Relaxed point defects in In2AlGa3As6 (Pmn21)

Each is one defect in a periodic cell, named by the atoms that it adds and removes. Nearby atoms may have rearranged, and its site needn't be the most stable one. Unless it was free, the lattice is the bulk crystal's, which may come from another functional.

One interstitial Al atom (Al5As24Ga12In8, charge +3), loosely relaxed in r2SCAN+rVV10:
49
Lattice="0 7.0911 -6.7193 0 7.0911 6.7193 12.23 0 0" pbc="T T T"
Al 4.031 8.716 -5.162
As 6.135 7.789 -4.261
As 1.972 7.801 -4.108
As 10.339 7.768 -4.129
Al 12.215 6.411 -3.392
Ga 10.233 10.081 -3.351
In 8.307 6.359 -3.33
Ga 6.215 10.084 -3.296
Ga 1.906 10.163 -3.292
In 4.091 6.315 -3.24
As 0.025 6.414 -0.966
As 6.129 2.927 -0.881
As 2.043 3.114 -0.896
As 10.185 3.118 -0.914
As 6.113 10.047 -0.852
As 2.052 10.21 -0.859
As 10.18 10.162 -0.903
As 8.024 6.437 -0.749
As 4.186 6.478 -0.677
In 1.873 0.602 -0.161
Al 6.222 0.607 -0.068
Ga 4.129 4.144 -0.064
In 10.155 0.683 -0.008
Ga 8.126 4.116 -0.008
Ga 12.219 4.179 -0.025
In 2.017 7.745 0.01
Al 6.137 7.743 0
In 10.188 7.703 -0.03
Ga 4.117 11.208 0.02
Ga 8.138 11.178 -0.002
Ga 12.211 11.2 0.004
As 8.196 4.012 2.447
As 12.192 4.179 2.443
As 6.162 7.76 2.433
As 4.075 3.958 2.481
As 4.071 11.029 2.472
As 8.159 11.046 2.453
As 0.005 11.227 2.464
As 1.897 7.731 2.622
As 10.321 7.766 2.579
In 8.216 6.462 3.35
Al 12.199 6.46 3.338
In 4.082 6.615 3.407
Ga 6.126 10.001 3.357
Ga 1.991 10.061 3.355
Ga 10.233 10.068 3.352
As 12.111 6.338 5.773
As 8.09 6.395 5.957
As 4.181 6.48 6.052

One interstitial Al atom (Al5As24Ga12In8, charge +2, atomic moments summing to 0.6 μB), loosely relaxed in r2SCAN+rVV10:
49
Lattice="0 7.0911 -6.7193 0 7.0911 6.7193 12.23 0 0" pbc="T T T"
As 6.115 7.763 -4.295
As 10.287 7.746 -4.105
As 1.936 7.763 -4.1
In 4.073 6.443 -3.387
In 8.149 6.437 -3.383
Al -0.001 6.484 -3.38
Ga 6.116 9.987 -3.372
Ga 1.958 10.076 -3.358
Ga 10.284 10.059 -3.365
As 6.119 2.907 -0.913
As 1.984 3.044 -0.945
As 10.259 3.041 -0.939
As 0.002 6.399 -0.949
As 6.115 10.104 -0.919
As 2.055 10.173 -0.909
As 10.178 10.171 -0.914
As 4.216 6.412 -0.746
As 8.023 6.411 -0.739
Ga 4.029 4.013 -0.094
Ga 8.215 4.011 -0.096
Al 6.119 7.83 -0.104
In 2.026 0.604 0.011
Al 6.121 0.61 -0.008
In 10.212 0.595 0.006
Ga 0.009 4.176 -0.02
In 2.044 7.709 -0.024
In 10.193 7.71 -0.02
Ga 0.002 11.233 -0.038
Ga 4.093 11.212 -0.024
Ga 8.14 11.208 -0.024
Al 6.122 5.377 1.236
As 4.089 4.028 2.428
As 8.145 4.024 2.428
As 0.005 4.181 2.444
As 6.118 7.723 2.389
As 4.052 11.071 2.437
As 8.172 11.068 2.439
As 12.227 11.287 2.433
As 1.891 7.771 2.576
As 10.345 7.774 2.581
Al 0.004 6.47 3.348
Ga 1.965 10.089 3.31
Ga 6.112 10.077 3.328
Ga 10.26 10.092 3.313
In 3.978 6.52 3.417
In 8.258 6.516 3.414
As 0.008 6.379 5.775
As 4.184 6.445 5.994
As 8.052 6.44 5.991

One interstitial In atom (Al4As24Ga12In9, charge +3), relaxed in r2SCAN+rVV10:
49
Lattice="0 7.0911 -6.7193 0 7.0911 6.7193 12.23 0 0" pbc="T T T"
As 6.121 7.775 -4.259
As 10.321 7.744 -4.057
As 1.926 7.729 -4.036
In 8.162 6.452 -3.365
Al 0.003 6.447 -3.308
In 4.096 6.442 -3.347
Ga 1.915 10.02 -3.275
Ga 6.111 9.987 -3.322
Ga 10.326 10.028 -3.292
As 6.106 2.887 -0.876
As 1.948 3.026 -0.899
As 10.261 3.031 -0.904
As 0.014 6.391 -0.884
As 6.116 10.149 -0.885
As 10.178 10.168 -0.858
As 2.057 10.168 -0.843
As 4.226 6.433 -0.704
As 8.031 6.451 -0.728
Ga 3.981 3.966 -0.052
Ga 8.228 4.002 -0.08
Al 6.134 7.895 -0.069
Al 6.127 0.597 0.033
Ga 12.222 4.17 0.037
In 10.205 7.704 0.042
Ga 4.093 11.22 0.024
Ga 8.144 11.218 0.02
Ga 12.224 11.227 0.021
In 2.024 0.593 0.078
In 10.226 0.592 0.056
In 2.042 7.708 0.051
In 6.099 5.359 1.266
As 6.129 7.783 2.447
As 4.023 4.006 2.514
As 8.187 4.007 2.484
As 0.003 4.174 2.501
As 4.049 11.071 2.484
As 8.17 11.075 2.479
As 12.219 11.272 2.486
As 1.893 7.775 2.639
As 10.356 7.769 2.633
Al 0.012 6.471 3.408
Ga 1.964 10.091 3.355
Ga 6.111 10.132 3.388
Ga 10.249 10.085 3.354
In 3.974 6.54 3.488
In 8.274 6.525 3.473
As 0.014 6.374 5.826
As 8.067 6.446 6.045
As 4.18 6.448 6.056

One interstitial In atom (Al4As24Ga12In9, charge +1), relaxed in r2SCAN+rVV10:
49
Lattice="0 7.0911 -6.7193 0 7.0911 6.7193 12.23 0 0" pbc="T T T"
As 6.114 7.763 -4.298
As 1.926 7.744 -4.137
As 10.311 7.771 -4.119
In 4.062 6.195 -3.501
In 8.18 6.477 -3.373
Al 12.224 6.487 -3.374
Ga 6.281 10.1 -3.442
Ga 10.233 10.073 -3.366
Ga 1.855 10.168 -3.439
In 4.052 8.816 -2.233
As 6.134 2.907 -0.903
As 2.023 3.084 -0.913
As 10.183 3.108 -0.924
As 12.206 6.414 -0.947
As 6.225 10.066 -0.883
As 1.964 10.222 -0.888
As 10.196 10.183 -0.909
As 4.18 6.381 -0.762
As 8.047 6.437 -0.769
Ga 8.127 4.117 -0.062
Ga 12.21 4.17 -0.058
In 2.033 0.622 -0.043
Al 6.134 0.618 -0.023
In 10.188 0.672 -0.01
Ga 4.114 4.034 -0.016
In 1.984 7.696 0.048
Al 6.143 7.704 -0.014
In 10.17 7.728 -0.005
Ga 4.125 11.213 -0.043
Ga 8.199 11.257 0.021
Ga 12.163 11.291 0.021
As 8.256 4.06 2.398
As 12.138 4.226 2.407
As 6.149 7.745 2.419
As 4.069 10.874 2.397
As 4.073 3.995 2.453
As 8.173 11.111 2.467
As 12.218 11.281 2.478
As 1.915 7.716 2.643
As 10.318 7.799 2.598
In 4.09 6.468 3.347
Ga 1.943 10.042 3.349
Ga 6.172 9.976 3.345
Ga 10.23 10.105 3.348
In 8.209 6.49 3.363
Al 12.197 6.487 3.358
As 12.206 6.413 5.788
As 4.199 6.445 5.963
As 8.066 6.461 5.97

One interstitial In atom (Al4As24Ga12In9, charge +2, atomic moments summing to 0.6 μB), relaxed in r2SCAN+rVV10:
49
Lattice="0 7.0911 -6.7193 0 7.0911 6.7193 12.23 0 0" pbc="T T T"
As 6.12 7.773 -4.289
As 1.935 7.761 -4.118
As 10.32 7.76 -4.127
In 4.079 6.198 -3.499
Ga 6.277 10.111 -3.463
Ga 1.848 10.19 -3.454
Al 0.001 6.481 -3.369
In 8.189 6.47 -3.368
Ga 10.231 10.062 -3.373
In 4.041 8.814 -2.249
As 6.134 2.918 -0.905
As 2.022 3.092 -0.912
As 10.183 3.091 -0.926
As 12.2 6.408 -0.947
As 6.177 10.042 -0.896
As 2.003 10.212 -0.903
As 10.182 10.169 -0.92
As 4.18 6.413 -0.757
As 8.053 6.43 -0.771
Ga 8.128 4.113 -0.064
Ga 12.206 4.163 -0.059
In 2.045 0.633 -0.03
Al 6.127 0.628 -0.019
In 10.189 0.646 -0.011
Ga 4.112 4.031 -0.034
Al 6.157 7.688 0.006
In 10.168 7.72 -0.001
Ga 4.124 11.239 -0.029
Ga 8.203 11.258 0.019
Ga 12.148 11.28 0.017
In 1.968 7.683 0.064
As 4.071 4.013 2.444
As 8.257 4.064 2.396
As 12.129 4.23 2.407
As 6.142 7.751 2.428
As 4.071 10.883 2.405
As 8.171 11.105 2.46
As 12.229 11.275 2.471
As 10.318 7.795 2.599
As 1.919 7.721 2.651
Ga 6.176 9.983 3.348
Ga 10.234 10.099 3.344
In 4.089 6.479 3.361
In 8.206 6.496 3.36
Al 12.198 6.491 3.361
Ga 1.944 10.045 3.353
As 12.226 6.402 5.792
As 4.198 6.455 5.97
As 8.05 6.451 5.967

In in place of one As atom (Al4As23Ga12In9, charge -2), loosely relaxed in r2SCAN+rVV10:
48
Lattice="0 7.0911 -6.7193 0 7.0911 6.7193 12.23 0 0" pbc="T T T"
As 6.215 7.767 -4.272
As 1.849 7.703 -4.086
As 10.314 7.772 -4.085
In 4.084 6.527 -3.449
Ga 10.239 10.126 -3.392
In 8.201 6.431 -3.334
Al 12.192 6.437 -3.339
Ga 1.975 10.039 -3.322
Ga 6.14 10.025 -3.323
As 6.146 2.913 -0.957
As 2.047 3.116 -0.962
As 10.196 3.073 -0.871
As 0.007 6.396 -0.901
As 10.187 10.171 -0.91
As 4.21 6.457 -0.844
As 6.15 10.002 -0.838
As 2.009 10.161 -0.845
As 8.044 6.419 -0.718
Ga 4.143 4.122 -0.072
Al 6.143 0.642 0.016
In 10.189 0.596 0.01
In 2.039 0.681 0.024
Ga 0.027 4.14 0.012
Ga 8.106 4.078 0.008
In 2.086 7.696 0.032
Al 6.105 7.705 0.017
In 10.189 7.712 0.015
Ga 4.114 11.207 -0.01
Ga 8.133 11.18 0.011
Ga 12.214 11.238 0.011
In 4.058 3.961 2.433
As 6.082 7.798 2.445
As 8.175 3.978 2.478
As 0.003 4.161 2.495
As 4.063 11.109 2.465
As 8.208 11.084 2.466
As 12.145 11.267 2.478
As 10.293 7.708 2.633
As 1.908 7.809 2.637
In 8.112 6.444 3.342
Al 0.022 6.464 3.347
Ga 6.15 10.034 3.306
Ga 1.939 10.124 3.314
In 4.025 6.465 3.415
Ga 10.222 10.024 3.384
As 0.021 6.395 5.793
As 8.04 6.414 5.969
As 4.193 6.483 6.048

In in place of one As atom (Al4As23Ga12In9, charge -1, atomic moments summing to 0.6 μB), relaxed in r2SCAN+rVV10:
48
Lattice="0 7.0911 -6.7193 0 7.0911 6.7193 12.23 0 0" pbc="T T T"
As 6.137 7.852 -4.272
As 10.298 7.747 -4.088
As 1.86 7.758 -4.092
In 4.057 6.521 -3.443
Ga 10.25 10.086 -3.365
In 8.14 6.478 -3.346
Al 12.211 6.451 -3.347
Ga 1.928 10.111 -3.307
Ga 6.22 10.123 -3.282
As 6.146 2.906 -0.962
As 2.04 3.09 -0.966
As 10.191 3.071 -0.882
As 0.002 6.384 -0.91
As 10.184 10.168 -0.895
As 4.206 6.434 -0.844
As 6.15 9.994 -0.822
As 2.003 10.146 -0.835
As 8.044 6.413 -0.73
Ga 4.135 4.095 -0.106
Al 6.141 0.643 0.011
In 10.185 0.602 0.01
In 2.013 0.664 0.016
Ga 0.018 4.13 -0.004
Ga 8.112 4.076 -0.004
In 2.079 7.67 0.009
Al 6.106 7.678 -0.004
In 10.187 7.708 0.005
Ga 4.105 11.168 0.004
Ga 8.13 11.186 0.015
Ga 12.214 11.233 0.018
In 4.068 3.932 2.409
As 6.114 7.768 2.429
As 8.23 3.999 2.469
As 12.189 4.171 2.48
As 4.062 11.095 2.473
As 8.175 11.106 2.467
As 12.196 11.258 2.48
As 1.937 7.726 2.621
As 10.309 7.761 2.62
Ga 6.142 10.026 3.309
Ga 1.963 10.068 3.317
In 8.168 6.46 3.351
Al 12.226 6.465 3.352
Ga 10.222 10.077 3.374
In 4.09 6.509 3.488
As 0.003 6.383 5.792
As 8.038 6.415 5.974
As 4.186 6.449 6.084

As in place of one Al atom (Al7As49Ga24In16, charge +2), relaxed in r2SCAN+rVV10:
96
Lattice="12.23 -7.0911 0 -12.23 -7.0911 0 0 -7.0911 -13.4386" pbc="T T T"
Al -6.115 -13.579 -13.434
Al 6.117 -13.579 -13.433
As -4.098 -17.289 -10.983
As 4.096 -17.289 -10.982
As -6.096 -13.503 -10.993
As 6.096 -13.503 -10.992
As -4.052 -10.213 -10.976
As 4.052 -10.213 -10.974
As -0.002 -9.979 -10.968
As -0.002 -17.142 -10.95
As -10.313 -13.499 -10.826
As -1.943 -13.511 -10.823
As 1.942 -13.509 -10.822
As 10.314 -13.501 -10.826
As -0.002 -14.775 -10.073
Ga -6.101 -11.252 -10.058
Ga 6.098 -11.252 -10.058
In -4.061 -7.716 -10.076
Al -0.001 -7.672 -10.055
In 4.06 -7.715 -10.075
In -4.096 -14.856 -10.034
In 4.094 -14.855 -10.035
Ga -10.164 -11.186 -10.03
Ga 10.16 -11.187 -10.03
Ga -1.963 -11.126 -10.029
Ga 1.959 -11.125 -10.028
As 0.002 -14.854 -7.616
As -6.111 -11.267 -7.589
As 6.116 -11.267 -7.589
As -10.164 -11.107 -7.584
As -2.039 -11.068 -7.581
As 2.043 -11.067 -7.581
As 10.167 -11.107 -7.584
As 0.001 -7.774 -7.627
As -4.19 -7.756 -7.463
As 4.192 -7.757 -7.463
As -4.204 -14.863 -7.437
As 4.206 -14.863 -7.438
Ga 0.002 -17.185 -6.741
Al -6.125 -13.575 -6.704
Al 6.128 -13.575 -6.704
In -2.103 -13.531 -6.715
In 2.107 -13.53 -6.714
Ga -8.098 -10.102 -6.684
Ga -4.128 -10.08 -6.703
Ga 4.135 -10.081 -6.701
Ga 8.105 -10.101 -6.684
Ga 0.002 -10.016 -6.689
In -2.052 -6.492 -6.693
In 2.055 -6.492 -6.693
As -6.115 -6.4 -4.271
As 6.114 -6.4 -4.271
As -0.001 -2.91 -4.263
As -8.155 -10.176 -4.228
As -4.074 -10.175 -4.239
As 4.073 -10.175 -4.238
As 8.154 -10.176 -4.228
As -0.002 -10.01 -4.225
As -1.923 -13.521 -4.11
As 1.923 -13.521 -4.109
As -1.929 -6.426 -4.087
As 1.929 -6.426 -4.087
Al -0.001 -14.79 -3.374
Ga -6.114 -11.238 -3.359
Ga -2.004 -11.182 -3.366
Ga 2 -11.181 -3.366
Ga 6.112 -11.238 -3.36
Al -0.001 -7.695 -3.375
In 8.161 -7.705 -3.35
Ga -2.002 -4.089 -3.371
Ga 1.998 -4.088 -3.371
In -8.162 -7.705 -3.349
In -4.07 -7.707 -3.347
In 4.069 -7.706 -3.346
As -2.046 -11.109 -0.89
As 2.048 -11.109 -0.89
As 0.001 -7.792 -0.928
As -6.113 -4.182 -0.884
As 6.115 -4.182 -0.883
As -2.035 -3.998 -0.894
As 2.037 -3.999 -0.894
As 0.001 -0.691 -0.936
As -8.036 -7.764 -0.734
As -4.195 -7.764 -0.729
As 4.196 -7.765 -0.729
As 8.037 -7.763 -0.735
In -2.044 -6.48 -0.056
In 2.046 -6.48 -0.055
Ga -4.116 -10.104 -0.018
Ga 4.12 -10.104 -0.017
Ga 0.001 -10.042 -0.047
In -10.181 -6.487 -0.003
In 10.182 -6.487 -0.004
Ga -4.113 -3.011 -0.013
Ga 4.117 -3.012 -0.011
Ga 0.002 -2.937 -0.013

One As vacancy (Al8As47Ga24In16, charge +3), relaxed in r2SCAN+rVV10:
95
Lattice="12.23 -7.0911 0 -12.23 -7.0911 0 0 -7.0911 -13.4386" pbc="T T T"
In 2.048 -13.576 -13.435
As -4.078 -17.279 -10.975
As 4.123 -17.268 -11.011
As -0.053 -17.07 -10.99
As 6.164 -13.511 -11.019
As -6.118 -13.432 -11.027
As 4.051 -10.274 -11.012
As -4.064 -10.174 -10.982
As 0.007 -10.108 -10.993
As -1.942 -13.53 -10.854
As 10.397 -13.456 -10.877
As 1.937 -13.529 -10.823
In -4.061 -14.808 -10.073
Al -0.009 -14.75 -10.061
In 4.096 -14.765 -10.058
Ga 6.136 -11.277 -10.066
Ga -2.04 -11.226 -10.066
In -4.008 -7.703 -10.084
Ga -2.023 -18.247 -10.021
Ga 2.023 -17.754 -9.953
Ga -6.083 -11.207 -10.021
Ga 1.997 -11.228 -10.014
In 4.44 -7.954 -9.98
Al -0.379 -7.984 -9.945
As -0.005 -14.863 -7.633
As -6.104 -11.26 -7.578
As 6.115 -11.27 -7.603
As -10.193 -11.058 -7.579
As -2.053 -11.105 -7.612
As 2.042 -11.116 -7.571
As 10.175 -11.093 -7.583
As -0.011 -7.804 -7.611
As -4.194 -14.851 -7.473
As 4.196 -14.85 -7.455
As -4.18 -7.753 -7.485
As 4.191 -7.769 -7.437
In 2.048 -6.467 -6.752
Ga -0.037 -17.102 -6.703
Al -6.093 -13.568 -6.709
In -2.059 -13.57 -6.71
In 2.052 -13.591 -6.692
Al 6.124 -13.581 -6.725
Ga -8.081 -10.079 -6.698
Ga -4.104 -10.078 -6.719
Ga -0.009 -10.083 -6.709
Ga 4.116 -10.127 -6.705
Ga 8.099 -10.086 -6.717
In -2.074 -6.464 -6.687
As -4.074 -10.177 -4.258
As 8.15 -10.18 -4.258
As -6.101 -6.393 -4.289
As 6.119 -6.4 -4.283
As -8.161 -10.188 -4.242
As 4.072 -10.177 -4.249
As -0.013 -10.008 -4.248
As -0.01 -2.921 -4.241
As -1.929 -13.511 -4.104
As 1.93 -13.523 -4.062
As -1.926 -6.425 -4.092
As 1.928 -6.427 -4.145
Al -0.021 -14.796 -3.381
Ga -6.111 -11.238 -3.376
Ga -2.01 -11.177 -3.378
Ga 1.99 -11.158 -3.394
Ga 6.113 -11.233 -3.375
In -8.128 -7.719 -3.384
In -4.066 -7.713 -3.362
Al 0.001 -7.696 -3.386
In 4.069 -7.702 -3.376
In 8.165 -7.712 -3.372
Ga -2.013 -4.088 -3.376
Ga 1.989 -4.094 -3.388
As -2.058 -11.078 -0.908
As 2.039 -11.026 -0.894
As 0.008 -7.767 -0.946
As -6.105 -4.161 -0.899
As 6.125 -4.18 -0.9
As -2.051 -4.011 -0.909
As 2.034 -4.03 -0.919
As -0.072 -0.735 -0.916
As 8.029 -7.77 -0.757
As 4.188 -7.735 -0.763
As -7.976 -7.803 -0.722
As -4.188 -7.764 -0.749
In -10.157 -6.493 -0.557
Ga 4.146 -10.062 -0.051
Ga -4.125 -10.09 -0.006
Ga -0.034 -10.01 -0.037
Al -6.083 -6.46 -0.03
In -2.049 -6.48 -0.03
Al 6.121 -6.487 -0.023
In 10.137 -6.449 -0.048
Ga 4.107 -3.062 -0.043
Ga -4.105 -3.003 -0.014
Ga -0.002 -2.998 -0.034

As in place of one In atom (Al8As49Ga24In15, charge +2), relaxed in r2SCAN+rVV10:
96
Lattice="12.23 -7.0911 0 -12.23 -7.0911 0 0 -7.0911 -13.4386" pbc="T T T"
Ga -4.145 -17.161 -13.423
Ga -0.056 -17.155 -13.398
Ga 4.159 -17.208 -13.398
As -10.182 -13.572 -13.432
In 2.046 -13.577 -13.413
Al -6.137 -13.504 -13.398
In 10.178 -13.501 -13.395
Ga -4.092 -10.061 -13.424
Ga 0.053 -10.053 -13.398
Ga 4.061 -10.1 -13.403
As -4.076 -17.257 -10.959
As -6.099 -13.47 -10.977
As 6.121 -13.479 -11.005
As -4.07 -10.165 -10.96
As 4.069 -10.184 -10.952
As 4.093 -17.248 -10.949
As -0.024 -17.087 -10.945
As -10.289 -13.513 -10.944
As -0.004 -10.028 -10.944
As -1.931 -13.508 -10.832
As 1.926 -13.51 -10.808
As 10.292 -13.498 -10.798
Ga 2.002 -18.216 -10.123
In -4.053 -14.794 -10.05
Al -0.009 -14.766 -10.076
In 4.076 -14.769 -10.062
Ga -6.104 -11.223 -10.051
Ga -2.017 -11.186 -10.062
Ga 2.001 -11.182 -10.061
Ga 6.123 -11.236 -10.067
In -4.079 -7.703 -10.053
Al -0.027 -7.712 -10.132
In 4.104 -7.719 -10.089
Ga -2.016 -18.258 -10.046
As 0.026 -7.764 -7.688
As -0.006 -14.866 -7.643
As -6.109 -11.254 -7.587
As 6.114 -11.257 -7.593
As -10.189 -11.108 -7.644
As -2.036 -11.09 -7.595
As 2.046 -11.086 -7.603
As 10.187 -11.085 -7.587
As 4.201 -14.845 -7.455
As 4.18 -7.743 -7.476
As -4.183 -14.834 -7.443
As -4.183 -7.742 -7.445
In 2.053 -13.564 -6.763
Ga 0.007 -17.115 -6.731
Al -6.115 -13.568 -6.725
In -2.038 -13.559 -6.692
Al 6.118 -13.568 -6.708
Ga -8.12 -10.091 -6.738
Ga -4.107 -10.079 -6.724
Ga 4.114 -10.084 -6.727
Ga 8.112 -10.081 -6.722
Ga 0.01 -10.019 -6.734
In -2.029 -6.472 -6.727
In 2.049 -6.468 -6.707
As -8.161 -10.173 -4.254
As -4.072 -10.171 -4.256
As 8.159 -10.171 -4.254
As -6.111 -6.39 -4.264
As 6.114 -6.388 -4.283
As 4.071 -10.165 -4.243
As 0.003 -9.999 -4.24
As 0.004 -2.901 -4.238
As -1.916 -13.516 -4.07
As 1.928 -13.507 -4.141
As -1.916 -6.42 -4.104
As 1.923 -6.419 -4.101
Al 0.033 -14.764 -3.376
Ga -6.115 -11.224 -3.368
Ga -2.005 -11.171 -3.377
Ga 2.002 -11.2 -3.397
Ga 6.117 -11.222 -3.37
In -8.18 -7.691 -3.404
In -4.059 -7.704 -3.366
Al 0.002 -7.692 -3.355
In 4.067 -7.694 -3.36
In 8.158 -7.703 -3.367
Ga -2 -4.079 -3.374
Ga 1.998 -4.083 -3.381
As 2.033 -11.19 -0.852
As -2.078 -11.067 -0.905
As 0.012 -7.815 -0.915
As -6.087 -4.143 -0.89
As 6.078 -4.135 -0.884
As -2.012 -3.956 -0.898
As 2.042 -4.018 -0.906
As 0.095 -0.623 -0.862
As 4.172 -7.786 -0.743
As -8.143 -7.68 -0.722
As -4.258 -7.737 -0.75
As 8.069 -7.729 -0.747
In -2.063 -6.471 -0.005
Al 6.104 -6.482 0

As in place of one Ga atom (Al8As49Ga23In16, charge +2), relaxed in r2SCAN+rVV10:
96
Lattice="12.23 -7.0911 0 -12.23 -7.0911 0 0 -7.0911 -13.4386" pbc="T T T"
Ga -4.136 -17.138 -13.392
Ga 4.144 -17.138 -13.39
In -10.2 -13.629 -13.398
Al -6.127 -13.572 -13.423
In -2.1 -13.563 -13.397
In 2.107 -13.561 -13.396
Al 6.133 -13.573 -13.423
In 10.205 -13.628 -13.399
Ga -4.112 -10.097 -13.436
Ga 0.005 -10.057 -13.423
Ga 4.125 -10.094 -13.435
As -6.116 -13.489 -10.992
As 6.12 -13.489 -10.992
As -4.071 -10.173 -10.97
As 4.074 -10.173 -10.969
As 0 -10.005 -10.953
As -4.092 -17.249 -10.946
As 4.095 -17.25 -10.944
As 0 -17.101 -10.922
As -10.3 -13.536 -10.803
As -1.944 -13.502 -10.804
As 1.948 -13.502 -10.804
As 10.303 -13.536 -10.803
Al 0.002 -14.722 -10.091
Ga -10.167 -11.217 -10.081
Ga -6.097 -11.241 -10.069
Ga -2.005 -11.163 -10.075
Ga 2.004 -11.163 -10.075
Ga 6.098 -11.241 -10.069
Ga 10.166 -11.218 -10.081
In -4.079 -7.715 -10.051
Al 0.001 -7.702 -10.054
In 4.082 -7.714 -10.05
In -4.078 -14.785 -10.038
In 4.081 -14.785 -10.037
As 0.003 -14.887 -7.659
As -6.106 -11.269 -7.597
As 6.114 -11.269 -7.598
As -10.189 -11.099 -7.614
As -2.041 -11.103 -7.61
As 2.048 -11.103 -7.609
As 10.197 -11.099 -7.614
As 0.003 -7.78 -7.626
As -4.19 -14.852 -7.437
As 4.194 -14.852 -7.437
As -4.188 -7.76 -7.443
As 4.193 -7.761 -7.443
Ga 0.003 -10.042 -6.759
Ga 0.004 -17.13 -6.725
Al -6.114 -13.576 -6.713
In -2.043 -13.573 -6.723
In 2.048 -13.573 -6.722
Al 6.12 -13.576 -6.713
Ga -8.106 -10.1 -6.728
Ga -4.106 -10.098 -6.722
Ga 4.115 -10.099 -6.721
Ga 8.117 -10.101 -6.729
In -2.046 -6.481 -6.711
In 2.052 -6.48 -6.71
As -8.157 -10.185 -4.255
As 8.158 -10.185 -4.256
As 0 -10.009 -4.272
As -6.114 -6.394 -4.278
As 6.118 -6.394 -4.278
As -4.072 -10.176 -4.244
As 4.073 -10.176 -4.243
As 0 -2.923 -4.249
As -1.924 -13.526 -4.102
As 1.926 -13.526 -4.101
As -1.924 -6.424 -4.09
As 1.927 -6.424 -4.09
Al 0 -14.794 -3.373
Ga -6.114 -11.236 -3.36
Ga -1.983 -11.181 -3.429
Ga 1.982 -11.18 -3.429
Ga 6.115 -11.236 -3.36
In -8.156 -7.713 -3.371
In -4.069 -7.703 -3.371
Al 0.001 -7.714 -3.411
In 4.071 -7.703 -3.371
In 8.158 -7.714 -3.37
Ga -2.003 -4.088 -3.363
Ga 2.001 -4.088 -3.364
As -2.045 -11.116 -0.9
As 2.05 -11.116 -0.899
As 0.004 -7.773 -0.916
As -6.136 -4.172 -0.881
As 6.143 -4.173 -0.882
As -2.034 -4.019 -0.891
As 2.044 -4.017 -0.891
As 0.002 -0.722 -0.935
As -8.041 -7.753 -0.754
As 4.212 -7.751 -0.756
As 8.046 -7.754 -0.753
As -4.208 -7.75 -0.756
As 0.004 -10.035 -0.002

Ga in place of one As atom (Al8As47Ga25In16, charge -2), relaxed in r2SCAN+rVV10:
96
Lattice="12.23 -7.0911 0 -12.23 -7.0911 0 0 -7.0911 -13.4386" pbc="T T T"
Ga -4.116 -17.198 -13.429
Ga 4.126 -17.204 -13.357
Ga 0.013 -17.144 -13.421
Al -6.11 -13.566 -13.415
In -2.039 -13.573 -13.412
In 2.078 -13.588 -13.392
Al 6.095 -13.585 -13.412
In 10.176 -13.578 -13.409
In -10.183 -13.533 -13.399
Ga -4.126 -10.114 -13.415
Ga 4.113 -10.087 -13.426
Ga 0.007 -10.038 -13.435
As -4.083 -17.292 -10.962
Ga 4.066 -17.336 -10.986
As -6.084 -13.483 -10.98
As 6.069 -13.49 -10.976
As 4.069 -10.166 -10.953
As 0.002 -10.021 -10.959
As -0.024 -17.126 -10.947
As -4.055 -10.217 -10.949
As -10.353 -13.526 -10.792
As -1.919 -13.529 -10.8
As 1.944 -13.507 -10.785
As 10.285 -13.528 -10.797
Ga -2.01 -18.274 -10.088
Ga 2.058 -18.236 -10.1
In 4.048 -14.948 -10.113
In -8.167 -14.763 -10.101
In -4.069 -14.823 -10.091
Al 0.015 -14.804 -10.093
Ga 6.107 -11.25 -10.085
Ga -6.181 -11.181 -10.082
Ga -1.99 -11.187 -10.093
Ga 1.994 -11.184 -10.085
In -4.108 -7.731 -10.1
Al -0.019 -7.724 -10.087
As 0 -14.887 -7.64
As -6.099 -11.276 -7.577
As 6.115 -11.273 -7.597
As -10.208 -11.101 -7.595
As -2.043 -11.105 -7.61
As 2.037 -11.101 -7.606
As 10.189 -11.106 -7.608
As -0.004 -7.79 -7.64
As -4.192 -14.857 -7.466
As 4.192 -14.837 -7.464
As -4.199 -7.774 -7.466
As 4.191 -7.753 -7.468
Ga 0.005 -17.14 -6.699
Al -6.11 -13.574 -6.711
In -2.046 -13.579 -6.715
In 2.058 -13.585 -6.717
Al 6.106 -13.593 -6.713
Ga -8.117 -10.09 -6.727
Ga -4.12 -10.111 -6.701
Ga 4.113 -10.089 -6.719
Ga 8.122 -10.099 -6.723
Ga -0.007 -10.04 -6.718
In -2.061 -6.491 -6.714
In 2.046 -6.469 -6.714
As 8.16 -10.179 -4.254
As -6.112 -6.41 -4.278
As 6.12 -6.41 -4.274
As -8.162 -10.18 -4.239
As -4.068 -10.173 -4.226
As 4.068 -10.189 -4.248
As -0.013 -10.008 -4.243
As -0.01 -2.915 -4.215
As -1.93 -13.526 -4.093
As 1.916 -13.527 -4.105
As -1.922 -6.433 -4.094
As 1.917 -6.436 -4.1
Ga -6.119 -11.241 -3.355
Ga 1.978 -11.194 -3.355
Ga 6.127 -11.25 -3.355
Ga 1.999 -4.098 -3.35
Al -0.004 -14.787 -3.334
Ga -2.004 -11.189 -3.344
In -8.168 -7.707 -3.341
In -4.066 -7.703 -3.328
Al 0 -7.703 -3.335
In 4.063 -7.705 -3.347
In 8.157 -7.716 -3.327
Ga -2.009 -4.097 -3.345
As -2.042 -11.107 -0.877
As 2.048 -11.084 -0.915
As 0.01 -7.787 -0.897
As -6.11 -4.179 -0.908
As 6.11 -4.181 -0.875
As -2.041 -4.008 -0.878
As 2.046 -4.022 -0.879
As 0.007 -0.687 -0.9
As 4.196 -7.777 -0.761
As -4.188 -7.765 -0.719
As 8.032 -7.766 -0.715
As -8.045 -7.747 -0.727
